Relaxed structures from a DFT study of the I2 stacking fault on (0001) in a random wurtzite Al0.917Y0.083N alloy

They can include metastable forms and reference structures, such as a clean host or a free molecule. Learned potentials proposed many of the starting structures, and made any amorphous part.

The alloy (Al66N72Y6), relaxed in r2SCAN:
144
Lattice="9.5076 -5.4892 0 0 10.9784 0 1.5846 -0.9149 15.1783" pbc="T T T"
Y 6.328 -1.821 0.177
Al 1.544 0.909 0.242
Al 6.378 3.6 0.239
Al 4.743 6.406 0.218
Al 4.674 0.94 0.323
Al 7.998 0.943 0.311
Al 3.106 3.634 0.269
Al 9.502 3.641 0.3
Al 0.054 3.713 0.252
Al 7.919 6.331 0.27
Al 1.605 6.423 0.253
Al 3.109 9.167 0.254
N 3.212 -1.792 2.149
N 9.473 -1.771 2.145
N 2.928 3.533 2.142
N 6.518 3.496 2.076
N 4.792 6.679 2.086
N 1.532 0.879 2.186
N 4.716 0.901 2.23
N 7.984 0.895 2.222
N 9.548 3.66 2.224
N 1.617 6.441 2.169
N 7.92 6.379 2.204
N 6.393 -1.78 2.387
Al 9.502 -3.581 2.712
Al 1.65 -0.935 2.745
Al 7.913 4.502 2.731
Y 4.754 4.58 2.746
Al 6.384 -3.608 2.844
Al 4.775 -0.916 2.849
Al 3.089 1.773 2.811
Al 6.367 1.757 2.768
Al 9.534 1.842 2.814
Al 1.52 4.616 2.768
Al 3.189 7.396 2.768
Al 7.962 -0.884 2.866
N 9.522 -3.381 4.62
N 7.623 4.414 4.611
N 1.823 -1.024 4.651
N 4.836 -0.955 4.742
N 6.278 1.773 4.718
N 9.504 1.879 4.735
N 1.585 4.708 4.676
N 3.223 7.308 4.701
N 7.959 -0.853 4.775
N 3.131 1.809 4.758
N 6.384 7.276 4.759
N 4.669 4.555 4.948
Y 9.438 5.468 5.165
Al 7.935 -2.673 5.345
Al 3.293 -0.063 5.328
Al 7.836 2.681 5.329
Al 1.592 2.914 5.266
Al 1.643 8.205 5.316
Al 4.804 8.203 5.335
Al 6.37 -0.018 5.356
Al 9.516 0.064 5.366
Al 4.719 2.719 5.384
Al 3.145 5.534 5.389
Al 6.257 5.452 5.404
N 1.584 3.069 7.153
N 1.575 8.242 7.232
N 4.818 8.174 7.242
N 7.95 -2.755 7.275
N 3.418 -0.146 7.251
N 6.423 -0.031 7.277
N 9.5 0.073 7.293
N 4.737 2.742 7.279
N 7.875 2.703 7.275
N 9.268 5.365 7.347
N 6.302 5.477 7.306
N 3.165 5.568 7.299
Al 4.877 0.919 7.831
Y 1.587 0.975 7.77
Al 3.23 9.035 7.828
Al 6.357 -1.857 7.868
Al 9.492 -1.744 7.865
Al 7.934 0.922 7.921
Al 9.461 3.598 7.889
Al 6.323 3.658 7.885
Al 3.186 3.752 7.868
Al 1.589 6.433 7.884
Al 4.756 6.394 7.894
Al 7.838 6.396 7.936
N 4.977 1.064 9.671
N 3.171 8.87 9.694
N 6.323 -1.86 9.782
N 9.484 -1.826 9.783
N 9.534 3.649 9.799
N 3.174 3.651 9.795
N 6.364 3.703 9.785
N 4.765 6.342 9.796
N 1.601 6.368 9.773
N 7.973 0.926 9.893
N 1.426 1.02 9.914
N 7.871 6.426 9.856
Al 6.346 -0.012 10.313
Al 7.916 -2.732 10.427
Y 3.254 -0.052 10.44
Al 9.581 -0.029 10.353
Al 1.563 2.793 10.436
Al 4.811 2.788 10.38
Al 7.929 2.82 10.389
Al 3.177 5.475 10.393
Al 6.323 5.485 10.415
Al 9.455 5.498 10.411
Al 4.75 8.132 10.374
Al 1.576 8.157 10.388
N 6.029 -0.113 12.158
N 9.753 -0.11 12.206
N 9.519 -5.468 12.314
N 1.641 2.716 12.332
N 4.768 2.727 12.322
N 7.911 2.997 12.273
N 3.209 5.471 12.307
N 6.296 5.509 12.318
N 1.569 8.216 12.311
N 4.666 8.188 12.283
N 7.911 -2.71 12.396
N 3.097 -0.03 12.625
Y 7.897 0.866 12.797
Al 6.186 -1.84 12.859
Al 9.623 -1.83 12.89
Al 3.193 3.662 12.914
Al 9.528 3.712 12.915
Al 7.915 6.346 12.869
Al 1.656 6.383 12.916
Al 4.738 6.4 12.908
Al 1.539 0.929 12.987
Al 4.681 0.905 12.996
Al 6.313 3.713 12.953
Al 3.123 9.102 13.008
N 6.085 -1.689 14.731
N 9.729 -1.687 14.749
N 7.936 6.144 14.724
N 9.535 3.61 14.83
N 3.207 3.691 14.819
N 1.619 6.433 14.842
N 4.755 6.426 14.813
N 11.037 -4.541 14.905
N 4.723 0.937 14.877
N 6.315 3.615 14.92
N 3.11 9.123 14.898
N 7.915 0.835 14.998

The alloy (Al66N72Y6), relaxed in r2SCAN:
144
Lattice="9.5076 -5.4892 0 0 10.9784 0 -1.5846 -0.9149 15.1678" pbc="T T T"
Y 6.318 -1.806 0.14
Al 1.534 0.905 0.248
Al 3.069 3.615 0.248
Al 4.74 6.426 0.226
Al 3.1 -1.796 0.279
Al 4.674 0.96 0.338
Al 8.008 0.951 0.315
Al 6.416 3.621 0.297
Al 0.041 3.689 0.286
Al 7.915 6.334 0.282
Al 1.607 6.407 0.265
Al 0.015 9.12 0.279
N 2.851 3.489 2.102
N 4.789 6.699 2.099
N 7.89 -4.588 2.212
N 3.19 -1.773 2.186
N 1.512 0.863 2.181
N 7.998 0.919 2.212
N 4.719 0.955 2.241
N 6.577 3.57 2.172
N -0.079 3.657 2.2
N 1.635 6.388 2.185
N 0.091 9.106 2.168
N 6.352 -1.7 2.334
Y 4.666 4.551 2.611
Al 6.364 -3.518 2.802
Al 1.61 -0.928 2.78
Al 7.934 -0.853 2.839
Al -0.033 1.822 2.789
Al 3.06 1.764 2.809
Al 6.394 1.801 2.781
Al 8.065 4.53 2.771
Al 1.481 4.552 2.799
Al 0.058 7.312 2.803
Al 3.185 7.399 2.781
Al 4.748 -0.864 2.858
N 6.363 -3.421 4.698
N 1.685 -0.959 4.693
N 7.941 -0.795 4.73
N -0.025 1.82 4.741
N 3.098 1.766 4.737
N 6.334 1.855 4.724
N 8.185 4.455 4.666
N 1.506 4.57 4.716
N 0.065 7.304 4.719
N 3.214 7.301 4.711
N 4.761 -0.869 4.765
N 4.463 4.397 4.79
Al 4.76 -2.684 5.35
Al 7.944 -2.589 5.299
Al 0.147 -0.056 5.306
Al 7.986 2.697 5.311
Al 1.556 2.751 5.326
Y 6.297 5.431 5.254
Al 1.639 8.213 5.321
Al 3.193 -0.023 5.358
Al 6.341 0.041 5.36
Al 4.671 2.647 5.371
Al 0.004 5.524 5.354
Al 3.063 5.467 5.363
N 7.931 -2.433 7.182
N 0.265 -0.139 7.23
N 7.914 2.746 7.229
N 1.576 2.778 7.233
N 1.652 8.182 7.231
N 4.774 -2.759 7.28
N 3.255 -0.031 7.277
N 6.329 0.057 7.289
N 4.715 2.68 7.307
N 3.111 5.49 7.279
N 0.02 5.555 7.268
N 6.104 5.357 7.422
Y 7.939 -4.523 7.787
Al 1.717 0.943 7.807
Al 0.064 9.04 7.814
Al 3.186 -1.854 7.868
Al 6.322 -1.756 7.871
Al 4.769 0.906 7.933
Al 7.936 0.928 7.864
Al 6.294 3.578 7.915
Al 3.164 3.67 7.869
Al 0.026 3.752 7.867
Al 1.586 6.403 7.888
Al 4.654 6.395 7.942
N 1.816 1.082 9.651
N 0.001 8.872 9.682
N 3.151 -1.856 9.782
N 6.312 -1.83 9.787
N 7.945 0.87 9.759
N 6.366 3.637 9.817
N 0.012 3.651 9.793
N 3.197 3.711 9.777
N 1.595 6.345 9.79
N 7.773 -4.474 9.925
N 4.807 0.921 9.9
N 4.693 6.429 9.864
Al 3.179 -0.005 10.306
Al 4.743 -2.729 10.432
Al 7.904 -2.697 10.432
Y 0.101 -0.05 10.428
Al 6.414 -0.031 10.354
Al 7.919 2.662 10.383
Al 1.649 2.797 10.38
Al 4.756 2.816 10.391
Al 0.011 5.474 10.389
Al 3.149 5.486 10.42
Al 6.284 5.495 10.403
Al 1.58 8.134 10.366
N 2.858 -0.106 12.149
N 6.581 -0.105 12.207
N 7.977 -2.772 12.324
N 1.6 2.731 12.327
N 7.909 2.724 12.305
N 4.735 2.994 12.279
N 0.043 5.471 12.301
N 3.121 5.505 12.326
N 6.344 5.509 12.307
N 1.497 8.188 12.274
N 4.738 -2.705 12.406
N -0.076 -0.028 12.605
Y 4.726 0.868 12.813
Al 3.006 -1.831 12.854
Al 6.461 -1.826 12.89
Al 7.999 0.892 12.909
Al 0.015 3.662 12.908
Al 6.359 3.711 12.909
Al 4.745 6.343 12.864
Al 1.565 6.405 12.91
Al 7.874 -4.561 12.975
Al 1.506 0.902 12.986
Al 3.144 3.712 12.969
Al -0.045 9.105 12.994
N 2.904 -1.669 14.729
N 4.763 6.141 14.719
N 6.568 -1.683 14.753
N 6.377 3.613 14.826
N 0.016 3.684 14.809
N -1.539 6.423 14.824
N 1.581 6.435 14.818
N 7.861 -4.546 14.892
N 1.548 0.928 14.858
N -0.054 9.129 14.873
N 4.753 0.866 15.025
N 3.142 3.613 14.965

The alloy (Al66N72Y6), relaxed in r2SCAN:
144
Lattice="9.5076 -5.4892 0 0 10.9784 0 0 1.8297 15.1697" pbc="T T T"
Y 6.323 -1.819 0.211
Al 1.565 0.904 0.212
Al 4.712 6.404 0.178
Al 4.694 0.948 0.321
Al 8 0.962 0.291
Al 3.115 3.639 0.274
Al 6.393 3.634 0.286
Al 0.054 3.696 0.288
Al 9.504 3.656 0.29
Al 7.918 6.341 0.275
Al 1.593 6.411 0.26
Al 3.096 9.175 0.277
N 4.703 6.68 2.014
N 1.592 0.87 2.126
N 2.945 3.534 2.148
N 9.463 -1.825 2.212
N 4.77 0.898 2.221
N 7.988 0.931 2.18
N 6.552 3.574 2.154
N 1.586 6.401 2.183
N 7.903 6.411 2.21
N 0.044 9.17 2.195
N 3.178 9.201 2.194
N 6.398 -1.801 2.451
Al 0.06 1.804 2.719
Al 7.965 -0.82 2.832
Al 3.142 1.763 2.777
Al 6.399 1.801 2.773
Al 1.515 4.563 2.814
Y 4.739 4.617 2.783
Al 7.989 4.577 2.817
Al 6.27 7.319 2.767
Al 0.024 7.363 2.783
Al 3.129 7.392 2.763
Al 1.603 10.079 2.785
Al 4.763 -0.909 2.88
N 0.233 1.722 4.633
N 6.023 7.071 4.626
N 7.97 -0.637 4.718
N 3.259 1.77 4.692
N 6.352 1.863 4.717
N 7.915 4.61 4.745
N 3.094 7.297 4.696
N 0.013 7.44 4.682
N 1.634 10.056 4.711
N 4.786 -0.95 4.778
N 1.557 4.57 4.758
N 4.673 4.491 4.991
Y 7.829 -2.793 5.142
Al 3.21 -0.032 5.342
Al 1.718 2.683 5.294
Al 7.922 2.783 5.34
Al 0.027 5.666 5.308
Al 4.656 8.172 5.335
Al 1.584 8.268 5.328
Al 0.058 10.949 5.317
Al 6.349 0.061 5.359
Al 4.78 2.679 5.401
Al 6.264 5.395 5.43
Al 3.12 5.494 5.398
N 3.232 -0.059 7.246
N 1.846 2.603 7.221
N 9.504 5.497 7.231
N 0.007 5.813 7.187
N 1.6 8.298 7.25
N 7.675 -2.885 7.329
N 6.361 -0.019 7.285
N 4.846 2.677 7.317
N 7.911 2.803 7.274
N 6.308 5.439 7.344
N 3.133 5.531 7.287
N 4.702 8.206 7.255
Y 9.505 -1.782 7.745
Al 1.651 0.808 7.822
Al 3.301 3.677 7.812
Al 6.244 -1.852 7.915
Al 4.773 0.869 7.891
Al 7.904 0.992 7.872
Al 6.355 3.646 7.942
Al 7.889 6.342 7.905
Al 4.738 6.406 7.89
Al 1.596 6.505 7.888
Al 3.173 9.133 7.875
Al 0.012 9.165 7.855
N 1.588 0.646 9.689
N 3.397 3.817 9.658
N 6.282 -1.812 9.843
N 4.738 0.877 9.797
N 7.895 0.92 9.788
N 1.587 6.402 9.806
N 7.959 6.401 9.805
N 4.777 6.456 9.787
N 0.02 9.108 9.753
N 3.179 9.086 9.781
N 9.348 -1.723 9.895
N 6.394 3.666 9.906
Al 4.762 2.731 10.31
Al 7.871 -2.731 10.407
Al 3.165 -0.101 10.367
Al 6.331 0.008 10.428
Al 9.483 0.048 10.43
Y 1.67 2.704 10.432
Al 8.001 2.714 10.36
Al 9.503 5.413 10.377
Al 3.226 5.539 10.377
Al 6.348 5.569 10.378
Al 1.593 8.221 10.393
Al 4.736 8.234 10.417
N 4.45 2.634 12.158
N 8.168 2.636 12.216
N 7.933 -2.714 12.31
N 3.083 -0.043 12.273
N 0.053 5.462 12.328
N 3.183 5.476 12.317
N 9.492 5.473 12.3
N 6.328 5.751 12.258
N 1.622 8.217 12.302
N 4.708 8.261 12.323
N 6.328 0.036 12.398
N 1.515 2.722 12.62
Y 6.313 3.629 12.796
Al 6.331 -1.879 12.87
Al 4.603 0.905 12.858
Al 8.037 0.913 12.898
Al 1.604 6.405 12.912
Al 4.731 6.458 12.944
Al 7.942 6.464 12.905
Al 0.075 9.134 12.911
Al 3.143 9.154 12.903
Al 9.462 -1.811 12.985
Al 1.541 0.869 12.991
Al 3.103 3.656 12.987
N 4.504 1.054 14.738
N 6.344 8.901 14.726
N 8.143 1.052 14.767
N 1.615 6.425 14.822
N 7.951 6.37 14.819
N 0.037 9.185 14.829
N 3.142 9.18 14.8
N 9.457 -1.797 14.902
N 3.158 3.689 14.864
N 4.736 6.359 14.908
N 1.529 11.868 14.871
N 6.338 3.62 15.004

The alloy (Al66N72Y6), relaxed in r2SCAN:
144
Lattice="9.5076 -5.4892 0 0 10.9784 0 -1.5846 0.9149 15.1753" pbc="T T T"
Y 6.317 -1.799 0.184
Al 1.555 0.904 0.231
Al 4.724 6.417 0.211
Al 8.001 0.94 0.315
Al 4.676 0.957 0.319
Al 3.113 3.636 0.253
Al 6.387 3.604 0.261
Al 0.055 3.704 0.274
Al 7.913 6.332 0.327
Al 1.604 6.412 0.254
Al 0.006 9.116 0.283
Al 3.085 9.176 0.277
N 2.949 3.538 2.113
N 6.534 3.506 2.109
N 4.738 6.707 2.064
N 3.143 -1.767 2.187
N 1.563 0.88 2.152
N 4.722 0.942 2.214
N 7.983 0.876 2.225
N -0.036 3.696 2.18
N 1.621 6.407 2.166
N 0.067 9.093 2.18
N 7.893 6.382 2.322
N 6.329 -1.713 2.398
Al 0.06 1.878 2.736
Y 4.761 4.608 2.72
Al 6.268 -3.533 2.825
Al 1.567 -0.902 2.789
Al 4.689 -0.851 2.84
Al 3.105 1.803 2.796
Al 6.383 1.758 2.785
Al 7.993 4.421 2.76
Al 1.553 4.582 2.77
Al 0.039 7.281 2.806
Al 3.148 7.414 2.783
Al 7.946 -0.9 2.873
N 0.239 1.983 4.617
N 7.935 4.213 4.618
N 6.111 -3.514 4.694
N 4.628 -0.826 4.714
N 6.33 1.747 4.725
N 3.204 1.878 4.717
N 1.697 4.634 4.663
N 0.039 7.223 4.709
N 3.143 7.36 4.711
N 1.539 10.087 4.71
N 7.948 -0.945 4.78
N 4.829 4.611 4.921
Y 7.938 6.324 5.12
Al 6.201 -1.719 5.246
Al 3.119 -1.797 5.329
Al 4.724 0.947 5.342
Al 7.94 0.88 5.338
Al 1.644 0.952 5.311
Al 0.141 3.743 5.262
Al 1.626 6.403 5.317
Al 0.032 9.023 5.294
Al 6.35 3.545 5.378
Al 3.222 3.691 5.356
Al 4.7 6.464 5.4
N 6.05 -1.655 7.142
N 0.259 3.797 7.144
N 1.575 0.925 7.247
N 1.646 6.419 7.241
N 0.027 9.039 7.196
N 3.099 9.171 7.25
N 7.93 0.874 7.263
N 4.698 0.982 7.28
N 6.361 3.591 7.301
N 3.265 3.701 7.252
N 7.947 6.152 7.326
N 4.779 6.453 7.312
Y 7.883 -2.674 7.728
Al 1.701 2.802 7.795
Al 0.034 10.829 7.833
Al 4.666 -2.686 7.88
Al 3.148 0.004 7.862
Al 6.262 0.062 7.853
Al 7.956 2.7 7.858
Al 4.772 2.766 7.915
Al 6.337 5.421 7.899
Al 0.077 5.527 7.851
Al 3.204 5.511 7.876
Al 1.591 8.204 7.859
N 1.784 2.884 9.66
N 0.017 10.689 9.712
N 4.707 -2.718 9.826
N 3.154 -0.027 9.784
N 6.307 0.008 9.78
N 7.955 2.692 9.76
N 0.013 5.47 9.79
N 3.199 5.53 9.786
N 6.355 5.493 9.814
N 1.602 8.162 9.777
N 7.736 -2.631 9.893
N 4.8 2.763 9.903
Al 3.165 1.821 10.325
Al 4.743 -0.9 10.435
Al 7.895 -0.867 10.431
Y 0.046 1.78 10.429
Al 6.415 1.8 10.361
Al 7.917 4.49 10.387
Al 1.647 4.611 10.387
Al 4.763 4.656 10.411
Al 0.019 7.291 10.398
Al 3.163 7.316 10.414
Al 6.277 7.337 10.434
Al 1.588 9.954 10.382
N 2.862 1.716 12.168
N 6.587 1.715 12.211
N 6.345 -3.633 12.331
N 7.979 -0.949 12.332
N 1.604 4.56 12.324
N 7.902 4.552 12.313
N 4.745 4.83 12.292
N 0.046 7.296 12.307
N 3.134 7.345 12.325
N 1.502 10.013 12.287
N 4.74 -0.882 12.412
N -0.079 1.804 12.616
Y 4.733 2.698 12.798
Al 3.011 -0.01 12.869
Al 6.457 -0.004 12.897
Al 7.998 2.718 12.913
Al 0.022 5.487 12.912
Al 6.36 5.547 12.931
Al 1.568 8.232 12.911
Al 4.748 8.18 12.895
Al 7.873 -2.73 13.003
Al 1.51 2.735 12.984
Al 3.147 5.546 12.958
Al -0.044 10.929 12.994
N 2.901 0.145 14.746
N 6.564 0.136 14.759
N 0.034 5.512 14.816
N 4.77 7.983 14.758
N -1.55 8.249 14.831
N 1.573 8.264 14.812
N 7.861 -2.72 14.929
N 1.556 2.772 14.858
N 6.37 5.449 14.853
N 3.154 5.452 14.924
N -0.064 10.955 14.875
N 4.755 2.674 15

The alloy (Al66N72Y6), relaxed in r2SCAN:
144
Lattice="9.5076 -5.4892 0 0 10.9784 0 0 -1.8297 15.1845" pbc="T T T"
Y 6.315 -1.792 0.154
Al 1.554 0.905 0.225
Al 4.718 6.414 0.2
Al 3.088 -1.8 0.281
Al 8 0.94 0.301
Al 4.682 0.954 0.316
Al 3.113 3.645 0.252
Al 6.39 3.613 0.265
Al 0.054 3.705 0.269
Al 7.907 6.338 0.326
Al 1.603 6.408 0.252
Al 0.002 9.12 0.291
N 4.718 6.693 2.05
N 2.946 3.548 2.109
N 6.546 3.523 2.116
N 3.155 -1.767 2.197
N 9.466 -1.802 2.172
N 1.569 0.879 2.151
N 4.741 0.931 2.21
N 7.983 0.869 2.203
N 1.616 6.39 2.166
N 0.064 9.099 2.192
N 7.881 -4.583 2.32
N 6.333 -1.713 2.36
Al 0.06 1.872 2.732
Y 4.758 4.604 2.732
Al 6.235 -3.52 2.797
Al 1.576 -0.903 2.791
Al 3.128 1.806 2.764
Al 6.401 1.767 2.768
Al 7.998 4.452 2.782
Al 1.533 4.56 2.788
Al 0.034 7.272 2.782
Al 3.137 7.406 2.78
Al 4.716 -0.863 2.859
Al 7.942 -0.906 2.86
N 0.245 1.957 4.614
N 6.025 -3.491 4.654
N 1.561 -0.897 4.718
N 6.374 1.784 4.697
N 3.266 1.885 4.66
N 7.953 4.289 4.658
N 1.641 4.576 4.699
N 0.027 7.204 4.669
N 3.104 7.344 4.705
N 7.941 -0.952 4.768
N 4.682 -0.844 4.755
N 4.803 4.603 4.937
Y 7.862 -4.543 5.115
Al 1.715 0.977 5.244
Al 3.138 -1.809 5.328
Al 6.256 -1.749 5.327
Al 7.945 0.878 5.327
Al 4.791 0.958 5.301
Al 0.07 3.683 5.326
Al 1.595 6.361 5.293
Al 0.036 8.993 5.259
Al 6.367 3.579 5.378
Al 3.198 3.663 5.367
Al 4.652 6.456 5.397
N 1.824 1.046 7.131
N 0.028 8.857 7.147
N 4.86 0.975 7.212
N 1.607 6.295 7.196
N 7.666 -4.438 7.309
N 3.15 -1.818 7.257
N 6.284 -1.767 7.276
N 7.938 0.859 7.259
N 0.005 3.616 7.256
N 3.205 3.665 7.277
N 6.393 3.665 7.3
N 4.679 6.435 7.304
Y 0 -0.01 7.766
Al 3.294 0.069 7.772
Al 0.023 5.447 7.841
Al 1.61 8.087 7.802
Al 4.731 -2.73 7.878
Al 7.851 -2.688 7.886
Al 6.359 0.029 7.887
Al 7.947 2.668 7.861
Al 1.642 2.769 7.862
Al 4.791 2.767 7.869
Al 3.162 5.457 7.877
Al 6.246 5.514 7.917
N 3.385 0.156 9.636
N 0.026 5.443 9.75
N 1.586 7.969 9.685
N 4.738 -2.76 9.797
N 7.895 -2.731 9.811
N 1.591 2.72 9.799
N 4.787 2.793 9.782
N 7.963 2.759 9.784
N 3.175 5.422 9.791
N 9.361 -5.407 9.93
N 6.394 0.03 9.885
N 6.288 5.5 9.859
Al 4.763 -0.907 10.316
Al 6.326 -3.647 10.443
Al 9.483 -3.625 10.441
Al 7.999 -0.935 10.367
Al 9.505 1.753 10.382
Al 3.236 1.873 10.382
Al 6.36 1.924 10.392
Al 1.592 4.546 10.4
Al 4.738 4.571 10.43
Al 7.873 4.588 10.448
Al 3.161 7.218 10.373
Y 1.686 -0.965 10.474
N 4.436 -1.015 12.159
N 8.164 -1.015 12.219
N 0.053 1.797 12.34
N 3.188 1.815 12.324
N 9.488 1.814 12.313
N 6.335 2.096 12.277
N 1.621 4.555 12.31
N 4.708 4.602 12.337
N 7.929 4.602 12.343
N 3.074 7.278 12.28
N 6.318 -3.623 12.419
N 1.509 -0.938 12.654
Y 6.309 -0.033 12.802
Al 4.586 -2.746 12.862
Al 8.041 -2.741 12.893
Al 1.604 2.744 12.914
Al 7.946 2.805 12.939
Al 6.328 5.435 12.898
Al 0.072 5.47 12.922
Al 3.142 5.494 12.913
Al 9.455 -5.473 13.014
Al 3.096 0 13.007
Al 4.733 2.802 12.958
Al 1.535 8.185 13.015
N 4.476 -2.592 14.738
N 8.153 -2.605 14.754
N 1.617 2.768 14.816
N 6.348 5.238 14.762
N 0.036 5.511 14.841
N 3.152 5.525 14.815
N 9.442 -5.463 14.939
N 3.146 0.032 14.877
N 4.74 2.705 14.922
N 7.955 2.709 14.859
N 1.519 8.207 14.893
N 6.34 -0.061 15.005

The alloy (Al66N72Y6), relaxed in r2SCAN:
144
Lattice="9.5076 -5.4892 0 0 10.9784 0 1.5846 0.9149 15.1835" pbc="T T T"
Y 6.312 -1.801 0.153
Al 1.551 0.904 0.236
Al 4.725 6.423 0.196
Al 8.002 0.945 0.307
Al 4.676 0.955 0.323
Al 3.102 3.637 0.261
Al 6.4 3.608 0.26
Al 9.51 3.627 0.28
Al 0.051 3.703 0.279
Al 7.913 6.336 0.317
Al 1.598 6.409 0.257
Al 3.09 9.175 0.275
N 4.743 6.712 2.045
N 2.931 3.537 2.13
N 6.562 3.521 2.11
N 9.458 -1.799 2.187
N 1.557 0.872 2.163
N 4.726 0.937 2.222
N 7.983 0.892 2.209
N 9.569 3.605 2.171
N 1.61 6.394 2.176
N 3.161 9.202 2.184
N 7.895 6.394 2.297
N 6.33 -1.721 2.355
Al 9.555 -3.62 2.748
Y 4.768 4.61 2.666
Al 7.922 -0.882 2.835
Al 3.104 1.796 2.795
Al 6.387 1.774 2.773
Al 9.541 1.803 2.812
Al 8.01 4.467 2.772
Al 1.526 4.568 2.8
Al 3.149 7.395 2.77
Al 6.279 7.444 2.81
Al 1.575 10.051 2.763
Al 4.715 -0.868 2.851
N 9.746 -3.516 4.639
N 7.975 4.298 4.635
N 4.68 -0.859 4.745
N 7.89 -0.884 4.719
N 6.326 1.791 4.708
N 9.534 1.756 4.727
N 3.199 1.856 4.719
N 1.621 4.592 4.723
N 3.134 7.303 4.69
N 6.109 7.464 4.674
N 1.574 10.016 4.663
N 4.836 4.609 4.852
Al 1.654 0.853 5.245
Al 6.264 -1.752 5.308
Al 9.488 -1.738 5.263
Al 4.743 0.937 5.327
Al 7.913 0.923 5.334
Al 6.384 3.595 5.33
Al 9.55 3.56 5.317
Al 3.237 3.696 5.305
Al 1.599 6.382 5.329
Y 7.931 6.399 5.251
Al 3.154 9.12 5.291
Al 4.702 6.44 5.368
N 9.244 -1.684 7.149
N 1.599 0.624 7.135
N 6.278 -1.801 7.25
N 6.454 3.701 7.237
N 3.381 3.777 7.189
N 3.188 9.044 7.19
N 4.739 0.938 7.26
N 7.879 0.97 7.271
N 9.528 3.596 7.259
N 1.591 6.359 7.26
N 4.796 6.428 7.279
N 7.968 6.433 7.476
Y 1.536 2.736 7.723
Al 3.19 -0.14 7.792
Al 4.87 2.815 7.799
Al 1.614 8.188 7.845
Al 7.838 -2.686 7.919
Al 6.317 0.013 7.862
Al 9.441 0.044 7.853
Al 7.954 2.76 7.899
Al 9.534 5.404 7.897
Al 3.227 5.516 7.877
Al 6.364 5.506 7.916
Al 4.756 8.22 7.862
N 3.17 -0.264 9.678
N 4.966 2.901 9.66
N 6.322 -0.013 9.786
N 9.477 0.003 9.782
N 3.178 5.469 9.809
N 6.358 5.531 9.82
N 9.559 5.49 9.813
N 1.618 8.183 9.751
N 4.767 8.177 9.781
N 7.876 -2.702 9.86
N 1.411 2.838 9.893
N 7.982 2.768 9.891
Al 6.344 1.836 10.322
Al 9.452 -3.643 10.441
Al 4.748 -1.008 10.369
Al 7.909 -0.888 10.449
Y 3.24 1.79 10.448
Al 9.59 1.8 10.358
Al 1.556 4.609 10.43
Al 4.813 4.615 10.409
Al 7.944 4.663 10.406
Al 3.187 7.293 10.4
Al 6.327 7.324 10.427
Al 1.591 9.979 10.391
N 6.031 1.728 12.167
N 9.758 1.718 12.21
N 9.518 -3.632 12.334
N 4.664 -0.955 12.278
N 1.639 4.538 12.334
N 4.771 4.559 12.343
N 7.919 4.833 12.29
N 3.214 7.298 12.309
N 6.298 7.348 12.336
N 1.572 10.042 12.316
N 7.907 -0.872 12.421
N 3.094 1.806 12.633
Y 7.904 2.702 12.804
Al 7.918 -2.798 12.89
Al 6.174 0 12.866
Al 9.631 0 12.9
Al 3.188 5.488 12.92
Al 9.535 5.548 12.932
Al 1.662 8.209 12.917
Al 4.732 8.239 12.912
Al 3.125 -0.045 13.008
Al 4.681 2.739 13.004
Al 1.536 2.76 13.011
Al 6.318 5.546 12.965
N 6.063 0.153 14.741
N 7.939 7.979 14.749
N 9.736 0.14 14.763
N 3.198 5.512 14.825
N 9.543 5.452 14.848
N 1.621 8.251 14.832
N 4.736 8.266 14.814
N 11.032 -2.716 14.933
N 4.724 2.773 14.879
N 6.322 5.449 14.94
N 3.107 10.955 14.889
N 7.922 2.678 15.007
